Relaxed structures from a DFT study of these cases:
- solid Zn(Et)2; molecular crystal, 2 formula units per primitive cell
- gaseous Zn(Et)2; 2 formula units per primitive cell

They can include metastable forms, forms that only their symmetry keeps from distorting, and reference structures, such as a clean host or a free molecule. Many lattices were held, and may come from another functional.

The crystal (ZnC4H10), relaxed in rev-vdW-DF2 with the lattice free:
{"group": "I4_1md", "cell": {"a": 9.895, "c": 5.266}, "sites": [["C", "8b", 0, 0.2316, 0.2414], ["C", "8b", 0, 0.302, 0.9819], ["H", "8b", 0, 0.1197, 0.2246], ["H", "16c", 0.0895, 0.2711, 0.8702], ["H", "16c", 0.0897, 0.2587, 0.355], ["Zn", "4a", 0, 0, 0.74]]}

A free molecule (4 C, 10 H and 1 Zn atoms), relaxed in rev-vdW-DF2:
15
pbc="F F F"
H -0.848 -2.588 2.561
H 0.236 -1.189 2.472
H 0.309 -2.445 1.227
H 1.968 2.295 -2.2
H 2.059 0.588 -1.731
H 1.986 1.844 -0.486
H -2.125 -0.574 1.706
H -2.053 -1.823 0.468
H -0.303 1.21 -2.49
H -0.376 2.459 -1.252
Zn -0.696 0.182 -0.225
C -0.38 -1.871 1.865
C 1.594 1.553 -1.473
C -1.43 -1.111 1.037
C 0.058 1.47 -1.479

A free molecule (4 C, 10 H and 1 Zn atoms), relaxed in rev-vdW-DF2:
15
pbc="F F F"
H -2.592 -1 2.522
H -2.681 -0.181 0.953
H -1.558 0.4 2.191
H 2.104 1.872 -0.445
H 0.658 2.235 -1.4
H 2.229 2.064 -2.202
H -1.354 -2.361 0.779
H -0.236 -1.782 2.01
H 2.296 -0.398 -1.608
H 0.857 -0.038 -2.556
Zn 0.225 -0.66 -0.198
C -1.985 -0.51 1.741
C 1.594 1.655 -1.397
C -0.895 -1.445 1.191
C 1.337 0.15 -1.58
